Relaxed structures: I4/mmm In(001) on Fm-3m ScSb(100)

8 cells of In(001) on 5 of ScSb(100), with [1-10] along [01-3]; the film is strained by −0.7% and −0.7% in the plane and +2.0% along its normal. The learned potential PET-MAD placed the film on the substrate, for up to three pairs of terminations. DFT then relaxed up to 6 Å on each side of the interface, with the rest of the substrate held and the rest of the film rigid, and the same atoms of each slab alone.

The interface (In40Sb20Sc20), relaxed in r2SCAN+rVV10:
80
Lattice="4.152 8.3039 0 -8.3039 4.152 0 0 0 34.56" pbc="T T F"
Sb 0 0.005 6.667
Sb -4.152 4.157 6.667
Sb 0 4.157 6.667
Sb -4.152 8.309 6.667
Sb 0 8.309 6.667
Sc -2.079 2.085 6.965
Sc -6.231 6.237 6.965
Sc -2.079 6.237 6.965
Sc 2.073 6.237 6.965
Sc -2.079 10.389 6.965
Sc 0.001 0.003 9.702
Sc -4.151 4.155 9.702
Sc 0.001 4.155 9.702
Sc -4.151 8.307 9.702
Sc 0.001 8.307 9.702
Sb -2.076 2.079 9.793
Sb -6.228 6.231 9.793
Sb -2.076 6.231 9.793
Sb 2.076 6.231 9.793
Sb -2.076 10.383 9.793
Sb 0 0.006 12.649
Sb -4.15 4.155 12.65
Sb 0 4.156 12.641
Sb -4.154 8.308 12.649
Sb -0.001 8.306 12.649
Sc -2.08 2.08 12.712
Sc -6.228 6.228 12.713
Sc -2.077 6.236 12.712
Sc 2.08 6.232 12.712
Sc -2.076 10.384 12.689
Sc -0.004 0.016 15.527
Sc -4.141 4.16 15.527
Sc 0 4.157 15.512
Sc -4.165 8.305 15.525
Sc 0.003 8.296 15.527
Sb -2.075 2.091 15.702
Sb -6.239 6.234 15.701
Sb -2.066 6.231 15.699
Sb 2.075 6.222 15.699
Sb -2.077 10.384 15.657
In -4.15 6.232 18.192
In 2.079 8.308 18.193
In -3.228 3.29 18.499
In -7.427 5.056 18.499
In -0.862 7.378 18.497
In -5.059 9.179 18.497
In 0.012 4.149 18.563
In -2.058 10.371 18.597
In -1.067 2.102 20.779
In -2.037 5.231 20.78
In 1.093 6.198 20.781
In -6.242 7.219 20.775
In -5.242 4.207 20.883
In -3.039 8.244 20.879
In 0.073 9.404 20.878
In -4.197 11.35 20.88
In -3.099 3.127 23.218
In 0.015 4.165 23.218
In -7.251 5.202 23.218
In -4.137 6.24 23.218
In -1.023 7.279 23.218
In 2.091 8.316 23.218
In -5.175 9.354 23.218
In -2.061 10.393 23.218
In -1.022 2.081 25.585
In -5.174 4.157 25.585
In -2.06 5.195 25.585
In 1.054 6.233 25.585
In -6.212 7.271 25.585
In -3.098 8.309 25.585
In 0.016 9.347 25.585
In -4.136 11.423 25.585
In -3.098 3.125 27.97
In 0.016 4.163 27.97
In -7.25 5.201 27.97
In -4.136 6.239 27.97
In -1.022 7.277 27.97
In 2.092 8.315 27.97
In -5.174 9.353 27.97
In -2.06 10.391 27.97

The strained slab of I4/mmm In(001) alone (In40), relaxed in r2SCAN+rVV10:
40
Lattice="4.152 8.3039 0 -8.3039 4.152 0 0 0 23.04" pbc="T T F"
In -3.096 3.134 6.768
In 0.018 4.172 6.768
In -7.248 5.21 6.768
In -4.134 6.248 6.768
In -1.02 7.286 6.768
In 2.094 8.324 6.768
In -5.172 9.362 6.768
In -2.058 10.4 6.768
In -1.02 2.093 9.153
In -5.172 4.169 9.153
In -2.058 5.207 9.153
In 1.056 6.245 9.153
In -6.21 7.283 9.153
In -3.096 8.321 9.153
In 0.018 9.359 9.153
In -4.134 11.435 9.153
In -3.096 3.134 11.52
In 0.018 4.172 11.52
In -7.248 5.21 11.52
In -4.134 6.248 11.52
In -1.02 7.286 11.52
In 2.094 8.324 11.52
In -5.172 9.362 11.52
In -2.058 10.4 11.52
In -1.019 2.088 13.887
In -5.171 4.164 13.887
In -2.057 5.202 13.887
In 1.057 6.24 13.887
In -6.209 7.278 13.887
In -3.095 8.316 13.887
In 0.019 9.354 13.887
In -4.133 11.43 13.887
In -3.095 3.132 16.272
In 0.019 4.17 16.272
In -7.247 5.208 16.272
In -4.133 6.246 16.272
In -1.019 7.284 16.272
In 2.095 8.322 16.272
In -5.171 9.36 16.272
In -2.057 10.398 16.272
